Relaxed structures from a DFT study of AlEt3 adsorbed on bare Ru(0001)

They can include metastable forms and reference structures, such as a clean host or a free molecule. Learned potentials proposed many of the starting structures, and made any amorphous part.

A slab (AlC6H15Ru64), relaxed in r2SCAN+rVV10 with the first 32 atoms held:
86
Lattice="10.788 0 0 -5.394 9.3427 0 0 0 27" pbc="T T F"
Ru 0 1.557 5
Ru 2.697 1.557 5
Ru 5.394 1.557 5
Ru 8.091 1.557 5
Ru -1.349 3.893 5
Ru 1.349 3.893 5
Ru 4.045 3.893 5
Ru 6.743 3.893 5
Ru -2.697 6.229 5
Ru 0 6.229 5
Ru 2.697 6.229 5
Ru 5.394 6.229 5
Ru -4.045 8.564 5
Ru -1.349 8.564 5
Ru 1.349 8.564 5
Ru 4.045 8.564 5
Ru 1.349 0.779 7.126
Ru 4.045 0.779 7.126
Ru 6.743 0.779 7.126
Ru 9.44 0.779 7.126
Ru 0 3.114 7.126
Ru 2.697 3.114 7.126
Ru 5.394 3.114 7.126
Ru 8.091 3.114 7.126
Ru -1.349 5.45 7.126
Ru 1.349 5.45 7.126
Ru 4.045 5.45 7.126
Ru 6.743 5.45 7.126
Ru -2.697 7.786 7.126
Ru 0 7.786 7.126
Ru 2.697 7.786 7.126
Ru 5.394 7.786 7.126
Ru 2.695 1.557 9.239
Ru 8.097 1.559 9.228
Ru -1.34 3.886 9.243
Ru 1.359 3.874 9.242
Ru 4.06 3.889 9.247
Ru 6.748 3.889 9.249
Ru 0.008 6.225 9.246
Ru -1.339 8.557 9.243
Ru 1.354 8.558 9.242
Ru 4.063 8.553 9.224
Ru 0.004 1.55 9.253
Ru 5.403 1.552 9.252
Ru -2.685 6.229 9.268
Ru 2.702 6.222 9.253
Ru 5.403 6.22 9.251
Ru -4.043 8.566 9.252
Ru 9.364 0.723 11.283
Ru 4.061 0.778 11.299
Ru 6.774 0.778 11.291
Ru 2.734 3.142 11.276
Ru 5.418 3.124 11.289
Ru 8.075 3.097 11.288
Ru 4.051 5.445 11.293
Ru 6.74 5.447 11.291
Ru -1.355 5.459 11.304
Ru 1.383 5.451 11.289
Ru -2.702 7.76 11.289
Ru 0.016 7.783 11.29
Ru 2.706 7.803 11.296
Ru 5.385 7.762 11.293
Ru 1.407 0.744 11.41
Ru 0.016 3.181 11.393
H 4.129 0.769 13.338
Al -0.136 1.532 13.286
H 1.132 4.47 13.423
C 0.283 3.768 13.548
H -1.193 5.381 13.537
C 1.937 0.482 13.574
H -3.367 8.729 13.62
H 3.249 2.218 13.901
C 3.262 1.125 13.955
C -0.901 4.508 14.159
H 0.728 3.123 14.34
H -1.79 3.882 14.252
H 1.269 0.651 14.447
H 3.469 8.525 14.382
H 3.582 0.839 14.966
C 9.724 1.092 14.98
H 8.757 1.607 14.971
H -0.662 4.928 15.143
H 5.04 8.363 15.145
C 4.104 8.931 15.175
H -0.511 1.505 15.835
H 3.623 8.708 16.131

A slab (AlC6H15Ru64), relaxed in r2SCAN+rVV10 with the first 32 atoms held:
86
Lattice="10.788 0 0 -5.394 9.3427 0 0 0 27" pbc="T T F"
Ru 0 1.557 5
Ru 2.697 1.557 5
Ru 5.394 1.557 5
Ru 8.091 1.557 5
Ru -1.349 3.893 5
Ru 1.349 3.893 5
Ru 4.045 3.893 5
Ru 6.743 3.893 5
Ru -2.697 6.229 5
Ru 0 6.229 5
Ru 2.697 6.229 5
Ru 5.394 6.229 5
Ru -4.045 8.564 5
Ru -1.349 8.564 5
Ru 1.349 8.564 5
Ru 4.045 8.564 5
Ru 1.349 0.779 7.126
Ru 4.045 0.779 7.126
Ru 6.743 0.779 7.126
Ru 9.44 0.779 7.126
Ru 0 3.114 7.126
Ru 2.697 3.114 7.126
Ru 5.394 3.114 7.126
Ru 8.091 3.114 7.126
Ru -1.349 5.45 7.126
Ru 1.349 5.45 7.126
Ru 4.045 5.45 7.126
Ru 6.743 5.45 7.126
Ru -2.697 7.786 7.126
Ru 0 7.786 7.126
Ru 2.697 7.786 7.126
Ru 5.394 7.786 7.126
Ru 0.012 1.55 9.239
Ru 5.4 1.551 9.236
Ru 1.363 3.896 9.246
Ru 4.049 3.889 9.247
Ru -2.686 6.215 9.217
Ru 0.008 6.228 9.245
Ru 2.704 6.229 9.245
Ru 5.401 6.23 9.246
Ru -4.037 8.563 9.237
Ru -1.341 8.566 9.238
Ru 1.356 8.562 9.243
Ru 4.058 8.564 9.242
Ru 2.701 1.552 9.254
Ru 8.103 1.55 9.267
Ru -1.343 3.889 9.258
Ru 6.75 3.888 9.256
Ru 6.763 0.771 11.304
Ru 9.424 0.768 11.29
Ru -0.002 3.13 11.299
Ru 5.422 3.138 11.285
Ru 8.088 3.123 11.292
Ru 2.704 3.165 11.278
Ru -1.355 5.474 11.287
Ru 1.358 5.482 11.288
Ru 4.046 5.457 11.291
Ru 6.751 5.466 11.293
Ru -2.693 7.734 11.27
Ru 0.005 7.763 11.293
Ru 2.705 7.785 11.291
Ru 5.393 7.771 11.294
Ru 1.311 0.799 11.416
Ru 4.088 0.815 11.393
Al -2.639 9.198 13.316
H 4.593 2.426 13.427
H -0.023 3.15 13.354
H -0.144 0.657 13.646
H 6.561 0.901 13.576
C 0.848 1.127 13.594
C 4.425 1.342 13.571
H 1.691 3.143 13.861
C 0.745 2.6 13.958
C 5.663 0.705 14.193
H 6.988 6.456 14.331
H 0.185 8.963 14.288
H 3.641 1.406 14.361
H 1.329 0.645 14.476
H 0.375 2.751 14.981
H -1.635 7.539 14.954
C -2.56 8.126 14.979
C -3.759 7.187 15.145
H 6.075 7.725 15.128
H 5.891 1.124 15.18
H -2.474 8.788 15.852
H -3.72 6.631 16.086

A slab (AlC6H15Ru64), relaxed in rev-vdW-DF2 with the first 32 atoms held:
86
Lattice="10.8452 0 0 -5.4226 9.3922 0 0 0 27.1431" pbc="T T F"
Ru 0 1.565 5.026
Ru 2.711 1.565 5.026
Ru 5.423 1.565 5.026
Ru 8.134 1.565 5.026
Ru -1.356 3.914 5.026
Ru 1.356 3.914 5.026
Ru 4.066 3.914 5.026
Ru 6.779 3.914 5.026
Ru -2.711 6.262 5.026
Ru 0 6.262 5.026
Ru 2.711 6.262 5.026
Ru 5.423 6.262 5.026
Ru -4.066 8.609 5.026
Ru -1.356 8.609 5.026
Ru 1.356 8.609 5.026
Ru 4.066 8.609 5.026
Ru 1.356 0.783 7.164
Ru 4.066 0.783 7.164
Ru 6.779 0.783 7.164
Ru 9.49 0.783 7.164
Ru 0 3.131 7.164
Ru 2.711 3.131 7.164
Ru 5.423 3.131 7.164
Ru 8.134 3.131 7.164
Ru -1.356 5.479 7.164
Ru 1.356 5.479 7.164
Ru 4.066 5.479 7.164
Ru 6.779 5.479 7.164
Ru -2.711 7.827 7.164
Ru 0 7.827 7.164
Ru 2.711 7.827 7.164
Ru 5.423 7.827 7.164
Ru 0 1.563 9.287
Ru 2.7 1.573 9.296
Ru 5.434 1.566 9.3
Ru 8.135 1.571 9.273
Ru -1.345 3.899 9.3
Ru 1.367 3.895 9.283
Ru 4.074 3.909 9.296
Ru 6.784 3.916 9.301
Ru 5.434 6.249 9.301
Ru -2.707 6.258 9.31
Ru 0.007 6.269 9.286
Ru 2.72 6.261 9.297
Ru -4.065 8.615 9.294
Ru -1.339 8.6 9.284
Ru 1.358 8.604 9.289
Ru 4.083 8.599 9.277
Ru 9.424 0.737 11.349
Ru 4.102 0.801 11.349
Ru 2.756 3.129 11.35
Ru 0.035 7.848 11.339
Ru 5.383 7.802 11.35
Ru 6.806 0.78 11.353
Ru 5.437 3.142 11.353
Ru 8.124 3.108 11.359
Ru -1.371 5.482 11.353
Ru 1.365 5.462 11.372
Ru 4.082 5.474 11.351
Ru 6.762 5.465 11.352
Ru -2.729 7.846 11.373
Ru 2.719 7.848 11.351
Ru 1.433 0.726 11.473
Ru 0.03 3.235 11.473
H 1.226 5.254 13.233
H -2.819 8.064 13.224
Al -0.184 1.521 13.319
C 0.441 4.381 13.307
C -3.227 9.17 13.302
H -1.418 5.66 13.388
H 4.202 0.769 13.462
H 1.023 3.764 14.017
C -0.763 4.99 14.022
H -4.064 8.933 13.983
C 3.282 0.534 14.065
H 2.915 1.503 14.433
H -1.439 4.216 14.413
H -0.457 5.66 14.847
H -1.751 9.339 14.918
C -0.245 1.405 15.295
H 8.851 0.082 15.392
H 4.967 8.609 15.434
H 0.777 1.453 15.709
H -0.768 2.299 15.678
C 9.881 0.132 15.777
H 9.829 0.083 16.877

A slab (AlC6H15Ru64), relaxed in vdW-DF2 with the first 32 atoms held:
86
Lattice="11.1785 0 0 -5.5893 9.6809 0 0 0 27.9774" pbc="T T F"
Ru 0 1.613 5.181
Ru 2.795 1.613 5.181
Ru 5.589 1.613 5.181
Ru 8.384 1.613 5.181
Ru -1.398 4.034 5.181
Ru 1.398 4.034 5.181
Ru 4.191 4.034 5.181
Ru 6.987 4.034 5.181
Ru -2.795 6.455 5.181
Ru 0 6.455 5.181
Ru 2.795 6.455 5.181
Ru 5.589 6.455 5.181
Ru -4.191 8.874 5.181
Ru -1.398 8.874 5.181
Ru 1.398 8.874 5.181
Ru 4.191 8.874 5.181
Ru 1.398 0.807 7.384
Ru 4.191 0.807 7.384
Ru 6.987 0.807 7.384
Ru 9.782 0.807 7.384
Ru 0 3.227 7.384
Ru 2.795 3.227 7.384
Ru 5.589 3.227 7.384
Ru 8.384 3.227 7.384
Ru -1.398 5.647 7.384
Ru 1.398 5.647 7.384
Ru 4.191 5.647 7.384
Ru 6.987 5.647 7.384
Ru -2.795 8.068 7.384
Ru 0 8.068 7.384
Ru 2.795 8.068 7.384
Ru 5.589 8.068 7.384
Ru 0.009 1.61 9.602
Ru 2.784 1.609 9.58
Ru 5.595 1.608 9.581
Ru 8.388 1.617 9.559
Ru -1.385 4.027 9.587
Ru 1.4 4.016 9.581
Ru 4.202 4.03 9.581
Ru 6.991 4.029 9.578
Ru 0.006 6.447 9.571
Ru 2.798 6.447 9.578
Ru 5.596 6.446 9.579
Ru -2.784 6.452 9.592
Ru -4.192 8.884 9.592
Ru -1.391 8.872 9.572
Ru 1.403 8.87 9.571
Ru 4.209 8.864 9.555
Ru 4.214 0.804 11.687
Ru 7.008 0.805 11.696
Ru 9.7 0.751 11.69
Ru 5.604 3.226 11.696
Ru 8.36 3.22 11.692
Ru 2.831 3.253 11.684
Ru 4.189 5.645 11.698
Ru 6.989 5.643 11.695
Ru -1.403 5.665 11.697
Ru 1.425 5.665 11.685
Ru -2.783 8.036 11.689
Ru 5.58 8.038 11.696
Ru 0.007 8.062 11.697
Ru 2.803 8.079 11.697
Ru 0.006 3.279 11.844
Ru 1.447 0.766 11.884
Al -0.195 1.566 13.791
H 1.033 4.364 14.013
H 4.038 0.995 14.116
H -3.503 9.118 14.14
C 1.894 0.512 14.196
C 0.241 3.665 14.288
H -1.234 5.275 14.344
C 3.146 1.252 14.706
H 3.046 2.341 14.668
H 3.592 8.659 14.731
H 1.153 0.55 15.014
C -0.931 4.417 14.954
H 0.756 3.051 15.051
H -1.818 3.795 15.091
H 8.888 1.42 15.263
C 9.879 0.962 15.363
H 5.095 8.606 15.645
C 4.129 9.117 15.567
H 3.375 0.971 15.742
H -0.638 4.806 15.937
H 10.327 1.408 16.264
H 3.568 8.891 16.48
